Relaxed structures from a DFT study of N on C's site at the C core of the Lomer edge dislocation in SiC (F-43m)

They can include metastable forms and reference structures, such as a clean host or a free molecule. Learned potentials proposed many of the starting structures, and made any amorphous part.

The defect in the dipole's cell (C279NSi280, charge +1), relaxed in r2SCAN:
560
Lattice="15.3561 -15.482 -1.5404 15.3562 15.482 1.5401 0 0 12.3218" pbc="T T T"
Si 15.323 -13.817 0
C 13.922 -12.651 0
C 16.971 -12.725 0
Si 15.745 -9.398 0
Si 18.823 -9.446 -0.001
Si 12.736 -9.319 0
Si 9.729 -9.207 0
C 20.428 -8.355 -0.001
C 14.275 -8.266 0
C 17.311 -8.306 -0.001
C 8.187 -8.197 0
C 11.27 -8.209 0
Si 6.65 -5.162 0
Si 9.725 -5.162 0
Si 12.731 -5.073 0
Si 15.723 -4.992 -0.001
Si 18.801 -4.957 -0.003
Si 21.926 -4.907 -0.007
Si 25.124 -4.877 0.01
C 8.187 -4.176 0
C 5.179 -4.058 0
C 11.195 -4.059 0
C 14.16 -3.907 0
C 17.207 -3.862 0
C 20.321 -3.796 -0.002
C 26.74 -3.761 0.015
C 23.521 -3.692 -0.003
Si 7.039 -1.038 0
Si 9.338 -1.039 0
Si 4.182 -0.677 0
Si 12.197 -0.677 0
Si 1.136 -0.581 -0.001
Si 15.246 -0.583 -0.001
Si 18.346 -0.516 -0.003
Si 28.758 -0.507 -0.005
Si 21.535 -0.361 -0.014
Si 25.603 -0.335 0.005
C 15.076 -14.903 1.541
Si 14.077 -11.562 1.542
Si 17.124 -11.632 1.541
C 18.759 -10.561 1.54
C 15.665 -10.49 1.541
C 12.678 -10.375 1.54
Si 8.187 -7.183 1.54
Si 11.27 -7.187 1.541
Si 14.283 -7.198 1.54
Si 17.317 -7.197 1.54
Si 20.421 -7.215 1.54
Si 23.54 -7.212 1.54
C 6.641 -6.177 1.54
C 9.733 -6.177 1.54
C 12.775 -6.119 1.54
C 15.783 -6.084 1.54
C 18.859 -6.078 1.54
C 21.976 -6.041 1.54
Si 8.188 -3.174 1.54
Si 5.254 -3.016 1.54
Si 11.123 -3.016 1.54
Si 14.035 -2.823 1.54
Si 17.08 -2.763 1.54
Si 20.201 -2.685 1.54
Si 23.276 -2.673 1.54
Si 26.892 -2.631 1.54
C 6.774 -2.047 1.54
C 9.603 -2.048 1.54
C 3.934 -1.757 1.54
C 12.444 -1.758 1.54
C 15.46 -1.671 1.54
C 18.546 -1.613 1.54
C 28.557 -1.602 1.54
C 21.738 -1.491 1.54
N 25.549 -1.363 1.54
Si 6.236 1.436 1.54
Si 10.142 1.435 1.54
Si 3.052 1.599 1.54
Si 13.327 1.598 1.54
Si 16.416 1.661 1.54
Si 19.438 1.757 1.54
Si 27.663 1.77 1.54
Si 22.258 2.08 1.54
Si 24.837 2.091 1.54
C 8.189 2.41 1.54
C 4.781 2.657 1.54
C 11.596 2.657 1.54
C 14.763 2.757 1.54
C 17.817 2.826 1.54
C 20.704 3.042 1.54
C 26.391 3.048 1.54
C 23.545 3.318 1.54
Si 6.62 5.944 1.54
Si 9.754 5.946 1.54
Si 12.904 6.04 1.54
Si 15.985 6.085 1.54
Si 18.995 6.162 1.54
Si 22.003 6.274 1.54
C 8.186 7.114 1.54
C 11.298 7.133 1.541
C 14.417 7.18 1.541
C 17.456 7.217 1.54
C 20.462 7.273 1.54
Si 18.999 10.41 1.54
Si 12.915 10.542 1.546
Si 16.004 10.493 1.54
C 14.52 11.626 1.541
C 17.569 11.576 1.54
Si 15.321 -13.817 3.083
C 13.921 -12.651 3.082
C 16.971 -12.725 3.081
Si 15.745 -9.398 3.081
Si 18.823 -9.446 3.081
Si 12.736 -9.32 3.081
Si 9.728 -9.208 3.081
C 20.428 -8.355 3.082
C 14.275 -8.266 3.081
C 17.311 -8.306 3.081
C 8.187 -8.197 3.081
C 11.269 -8.209 3.081
Si 6.65 -5.162 3.081
Si 9.725 -5.162 3.081
Si 12.731 -5.073 3.081
Si 15.723 -4.992 3.081
Si 18.801 -4.957 3.083
Si 21.926 -4.907 3.088
Si 25.124 -4.877 3.071
C 8.187 -4.176 3.081
C 5.179 -4.058 3.081
C 11.195 -4.059 3.081
C 14.16 -3.907 3.081
C 17.207 -3.862 3.081
C 20.321 -3.796 3.082
C 26.74 -3.761 3.066
C 23.521 -3.693 3.083
Si 7.039 -1.038 3.08
Si 9.338 -1.039 3.081
Si 4.182 -0.677 3.081
Si 12.197 -0.677 3.081
Si 1.136 -0.581 3.082
Si 15.246 -0.583 3.081
Si 18.346 -0.516 3.084
Si 28.758 -0.507 3.085
Si 21.535 -0.361 3.095
Si 25.602 -0.335 3.076
C 5.899 0.379 3.08
C 10.479 0.378 3.081
C 2.803 0.516 3.081
C 13.576 0.515 3.081
C 16.664 0.574 3.081
C 19.761 0.666 3.08
C 27.345 0.68 3.082
C 24.373 1.045 3.062
C 22.731 1.052 3.075
Si 8.188 3.577 3.081
Si 4.907 3.761 3.081
Si 11.469 3.761 3.081
Si 14.609 3.85 3.081
Si 17.658 3.917 3.08
Si 20.61 4.098 3.08
Si 26.48 4.102 3.081
Si 23.545 4.287 3.079
C 6.596 4.785 3.081
C 9.779 4.786 3.081
C 12.971 4.923 3.081
C 16.068 4.992 3.08
C 19.055 5.105 3.08
C 22.014 5.266 3.08
C 25.074 5.267 3.08
Si 11.299 8.278 3.081
Si 14.409 8.291 3.08
Si 17.446 8.285 3.081
Si 20.46 8.295 3.08
C 12.863 9.413 3.081
C 15.945 9.401 3.081
C 18.955 9.363 3.081
C 9.739 9.452 3.081
Si 14.658 12.726 3.081
Si 17.699 12.66 3.08
C 16.278 13.814 3.081
C 15.07 -14.906 4.621
Si 14.075 -11.563 4.622
Si 17.123 -11.632 4.622
C 18.759 -10.561 4.622
C 15.664 -10.49 4.621
C 12.677 -10.377 4.621
Si 8.187 -7.184 4.621
Si 11.27 -7.188 4.621
Si 14.283 -7.197 4.621
Si 17.319 -7.196 4.622
Si 20.425 -7.21 4.623
Si 23.543 -7.207 4.62
C 6.641 -6.177 4.621
C 9.733 -6.177 4.621
C 12.775 -6.119 4.621
C 15.784 -6.084 4.621
C 18.861 -6.078 4.622
C 21.982 -6.038 4.626
Si 8.188 -3.174 4.621
Si 5.253 -3.016 4.621
Si 11.123 -3.016 4.621
Si 14.037 -2.822 4.621
Si 17.089 -2.76 4.622
Si 20.243 -2.668 4.625
Si 26.843 -2.66 4.622
Si 23.532 -2.52 4.622
C 6.773 -2.047 4.621
C 9.603 -2.047 4.621
C 3.932 -1.758 4.621
C 12.444 -1.758 4.621
C 15.462 -1.671 4.621
C 18.555 -1.613 4.621
C 28.535 -1.608 4.62
C 21.764 -1.482 4.621
C 25.326 -1.476 4.588
Si 6.236 1.436 4.621
Si 10.142 1.435 4.621
Si 3.051 1.598 4.622
Si 13.327 1.598 4.621
Si 16.416 1.661 4.621
Si 19.437 1.757 4.623
Si 27.66 1.766 4.626
Si 22.257 2.08 4.619
Si 24.839 2.078 4.619
C 8.188 2.411 4.621
C 4.78 2.657 4.621
C 11.596 2.657 4.621
C 14.763 2.757 4.621
C 17.816 2.827 4.62
C 20.704 3.042 4.618
C 26.388 3.045 4.619
C 23.549 3.312 4.614
Si 6.62 5.944 4.621
Si 9.754 5.946 4.621
Si 12.904 6.04 4.621
Si 15.985 6.085 4.621
Si 18.995 6.161 4.62
Si 22.003 6.273 4.621
C 8.186 7.114 4.621
C 11.298 7.134 4.62
C 14.417 7.18 4.62
C 17.456 7.217 4.62
C 20.462 7.273 4.621
Si 18.999 10.41 4.621
Si 12.915 10.542 4.616
Si 16.004 10.493 4.621
C 14.52 11.626 4.62
C 17.569 11.576 4.621
Si 15.317 -13.819 6.161
C 13.917 -12.654 6.161
C 16.969 -12.725 6.161
Si 15.746 -9.398 6.161
Si 18.825 -9.444 6.162
Si 12.736 -9.32 6.161
Si 9.728 -9.21 6.161
C 20.43 -8.353 6.163
C 14.275 -8.266 6.161
C 17.312 -8.306 6.162
C 8.187 -8.198 6.161
C 11.269 -8.21 6.161
Si 6.65 -5.162 6.161
Si 9.725 -5.162 6.161
Si 12.732 -5.072 6.161
Si 15.727 -4.99 6.161
Si 18.814 -4.95 6.162
Si 21.961 -4.875 6.163
Si 25.123 -4.872 6.16
C 8.188 -4.176 6.161
C 5.179 -4.058 6.161
C 11.196 -4.059 6.161
C 14.162 -3.907 6.161
C 17.212 -3.861 6.161
C 20.335 -3.791 6.161
C 26.751 -3.784 6.159
C 23.544 -3.683 6.156
Si 7.039 -1.038 6.161
Si 9.338 -1.038 6.161
Si 4.18 -0.677 6.161
Si 12.197 -0.677 6.161
Si 1.13 -0.582 6.162
Si 15.247 -0.583 6.161
Si 18.35 -0.516 6.162
Si 28.74 -0.513 6.162
Si 21.544 -0.362 6.165
Si 25.545 -0.359 6.155
C 5.898 0.378 6.161
C 10.479 0.378 6.161
C 2.8 0.515 6.161
C 13.576 0.515 6.161
C 16.663 0.575 6.161
C 19.76 0.67 6.161
C 27.33 0.673 6.159
C 22.726 1.064 6.16
C 24.362 1.064 6.159
Si 8.188 3.578 6.161
Si 4.907 3.761 6.162
Si 11.469 3.762 6.161
Si 14.608 3.851 6.161
Si 17.658 3.917 6.161
Si 20.61 4.097 6.16
Si 26.479 4.099 6.161
Si 23.546 4.282 6.159
C 6.596 4.785 6.162
C 9.779 4.786 6.161
C 12.971 4.924 6.161
C 16.067 4.993 6.161
C 19.056 5.105 6.16
C 22.016 5.263 6.159
C 25.073 5.265 6.16
Si 11.297 8.283 6.159
Si 14.407 8.293 6.159
Si 17.446 8.285 6.161
Si 20.46 8.294 6.161
C 12.861 9.417 6.157
C 15.945 9.401 6.161
C 18.955 9.363 6.161
C 9.741 9.459 6.156
Si 14.643 12.725 6.162
Si 17.695 12.66 6.161
C 16.271 13.813 6.161
C 15.07 -14.906 7.701
Si 14.075 -11.563 7.7
Si 17.124 -11.632 7.701
C 18.759 -10.561 7.701
C 15.664 -10.49 7.701
C 12.677 -10.377 7.701
Si 8.187 -7.184 7.701
Si 11.271 -7.187 7.701
Si 14.285 -7.197 7.701
Si 17.321 -7.194 7.701
Si 20.432 -7.203 7.701
Si 23.545 -7.203 7.701
C 6.641 -6.177 7.701
C 9.734 -6.177 7.701
C 12.776 -6.119 7.701
C 15.786 -6.083 7.701
C 18.865 -6.076 7.701
C 21.989 -6.03 7.701
Si 8.188 -3.174 7.701
Si 5.253 -3.016 7.701
Si 11.123 -3.016 7.701
Si 14.038 -2.822 7.701
Si 17.091 -2.759 7.701
Si 20.25 -2.666 7.701
Si 26.838 -2.663 7.701
Si 23.542 -2.53 7.701
C 6.772 -2.047 7.701
C 9.603 -2.048 7.701
C 3.931 -1.758 7.701
C 12.445 -1.758 7.701
C 15.463 -1.671 7.701
C 18.556 -1.613 7.701
C 28.532 -1.61 7.701
C 21.768 -1.481 7.701
C 25.32 -1.479 7.701
Si 6.235 1.436 7.701
Si 10.142 1.436 7.701
Si 3.05 1.598 7.701
Si 13.327 1.598 7.701
Si 16.416 1.662 7.701
Si 19.436 1.758 7.701
Si 27.652 1.759 7.701
Si 22.255 2.084 7.701
Si 24.834 2.083 7.701
C 8.188 2.411 7.702
C 4.78 2.657 7.702
C 11.596 2.657 7.702
C 14.762 2.758 7.701
C 17.815 2.828 7.701
C 20.701 3.044 7.701
C 26.387 3.045 7.701
C 23.545 3.317 7.701
Si 6.622 5.946 7.701
Si 9.754 5.948 7.701
Si 12.904 6.042 7.701
Si 15.984 6.086 7.701
Si 18.995 6.16 7.701
Si 22.004 6.27 7.701
C 8.188 7.117 7.701
C 11.298 7.136 7.7
C 14.417 7.181 7.7
C 17.456 7.216 7.701
C 20.463 7.271 7.701
Si 18.999 10.41 7.701
Si 12.915 10.538 7.701
Si 16.003 10.493 7.702
C 14.519 11.624 7.701
C 17.569 11.576 7.701
Si 15.321 -13.818 9.239
C 13.921 -12.651 9.24
C 16.971 -12.725 9.241
Si 15.746 -9.398 9.241
Si 18.825 -9.444 9.24
Si 12.737 -9.32 9.241
Si 9.728 -9.208 9.241
C 20.431 -8.353 9.24
C 14.275 -8.266 9.241
C 17.312 -8.306 9.241
C 8.187 -8.197 9.241
C 11.269 -8.209 9.241
Si 6.65 -5.162 9.241
Si 9.725 -5.162 9.241
Si 12.732 -5.072 9.241
Si 15.727 -4.99 9.241
Si 18.814 -4.95 9.24
Si 21.962 -4.875 9.24
Si 25.123 -4.872 9.243
C 8.188 -4.176 9.241
C 5.179 -4.058 9.241
C 11.196 -4.059 9.241
C 14.163 -3.907 9.241
C 17.212 -3.861 9.241
C 20.335 -3.791 9.241
C 26.751 -3.784 9.244
C 23.544 -3.683 9.247
Si 7.039 -1.038 9.241
Si 9.338 -1.039 9.241
Si 4.18 -0.677 9.241
Si 12.197 -0.677 9.241
Si 1.13 -0.582 9.241
Si 15.247 -0.583 9.241
Si 18.35 -0.516 9.24
Si 28.74 -0.513 9.24
Si 21.544 -0.362 9.237
Si 25.545 -0.359 9.247
C 5.898 0.378 9.242
C 10.479 0.378 9.242
C 2.8 0.515 9.242
C 13.576 0.515 9.241
C 16.663 0.575 9.241
C 19.76 0.67 9.241
C 27.33 0.673 9.243
C 22.726 1.064 9.242
C 24.362 1.064 9.243
Si 8.189 3.578 9.242
Si 4.908 3.762 9.241
Si 11.468 3.763 9.242
Si 14.608 3.851 9.241
Si 17.657 3.918 9.241
Si 20.61 4.097 9.242
Si 26.479 4.099 9.241
Si 23.546 4.282 9.244
C 6.597 4.786 9.242
C 9.779 4.787 9.242
C 12.971 4.925 9.242
C 16.067 4.994 9.242
C 19.055 5.105 9.242
C 22.016 5.263 9.243
C 25.073 5.265 9.242
Si 11.298 8.283 9.242
Si 14.408 8.291 9.242
Si 17.446 8.285 9.241
Si 20.461 8.294 9.241
C 12.865 9.412 9.242
C 15.945 9.4 9.241
C 18.955 9.363 9.241
C 9.743 9.456 9.241
Si 14.641 12.725 9.241
Si 17.694 12.661 9.241
C 16.269 13.812 9.241
C 15.076 -14.903 10.781
Si 14.077 -11.562 10.78
Si 17.124 -11.632 10.781
C 18.759 -10.561 10.781
C 15.665 -10.49 10.781
C 12.678 -10.375 10.781
Si 8.187 -7.183 10.781
Si 11.271 -7.187 10.781
Si 14.284 -7.197 10.781
Si 17.319 -7.196 10.78
Si 20.425 -7.21 10.779
Si 23.544 -7.207 10.783
C 6.641 -6.177 10.782
C 9.733 -6.177 10.782
C 12.776 -6.119 10.781
C 15.784 -6.084 10.781
C 18.861 -6.078 10.78
C 21.982 -6.038 10.777
Si 8.188 -3.174 10.782
Si 5.253 -3.016 10.782
Si 11.123 -3.016 10.782
Si 14.037 -2.822 10.781
Si 17.089 -2.76 10.78
Si 20.243 -2.668 10.777
Si 26.843 -2.66 10.781
Si 23.532 -2.52 10.78
C 6.773 -2.047 10.782
C 9.603 -2.048 10.782
C 3.932 -1.758 10.782
C 12.444 -1.758 10.782
C 15.462 -1.671 10.781
C 18.555 -1.614 10.781
C 28.535 -1.608 10.783
C 21.764 -1.482 10.781
C 25.326 -1.476 10.814
Si 6.236 1.436 10.781
Si 10.142 1.436 10.782
Si 3.051 1.598 10.781
Si 13.327 1.598 10.781
Si 16.416 1.662 10.781
Si 19.437 1.757 10.78
Si 27.66 1.766 10.777
Si 22.257 2.08 10.783
Si 24.838 2.077 10.783
C 8.188 2.411 10.782
C 4.781 2.657 10.781
C 11.596 2.657 10.782
C 14.763 2.757 10.782
C 17.816 2.827 10.782
C 20.704 3.042 10.784
C 26.388 3.044 10.783
C 23.549 3.312 10.788
Si 6.622 5.946 10.782
Si 9.754 5.948 10.782
Si 12.904 6.042 10.782
Si 15.984 6.086 10.782
Si 18.995 6.161 10.782
Si 22.003 6.273 10.782
C 8.188 7.117 10.782
C 11.298 7.136 10.783
C 14.417 7.182 10.783
C 17.456 7.217 10.782
C 20.462 7.273 10.782
Si 18.999 10.41 10.781
Si 12.915 10.538 10.782
Si 16.003 10.493 10.781
C 14.519 11.624 10.782
C 17.569 11.576 10.782
C 5.899 0.378 12.322
C 10.479 0.378 12.322
C 2.803 0.516 12.322
C 13.576 0.515 12.322
C 16.664 0.574 12.322
C 19.761 0.666 12.322
C 27.345 0.68 12.32
C 24.373 1.045 12.339
C 22.731 1.052 12.327
Si 8.189 3.577 12.322
Si 4.908 3.761 12.321
Si 11.469 3.762 12.322
Si 14.608 3.85 12.322
Si 17.658 3.917 12.322
Si 20.61 4.098 12.322
Si 26.48 4.102 12.321
Si 23.545 4.287 12.323
C 6.597 4.785 12.322
C 9.779 4.786 12.322
C 12.971 4.924 12.322
C 16.068 4.992 12.322
C 19.055 5.105 12.322
C 22.014 5.266 12.322
C 25.074 5.267 12.322
Si 11.297 8.283 12.324
Si 14.407 8.293 12.324
Si 17.446 8.286 12.322
Si 20.46 8.295 12.322
C 12.861 9.417 12.326
C 15.945 9.401 12.322
C 18.955 9.363 12.322
C 9.741 9.459 12.327
Si 14.643 12.725 12.321
Si 17.695 12.66 12.321
C 16.271 13.813 12.322
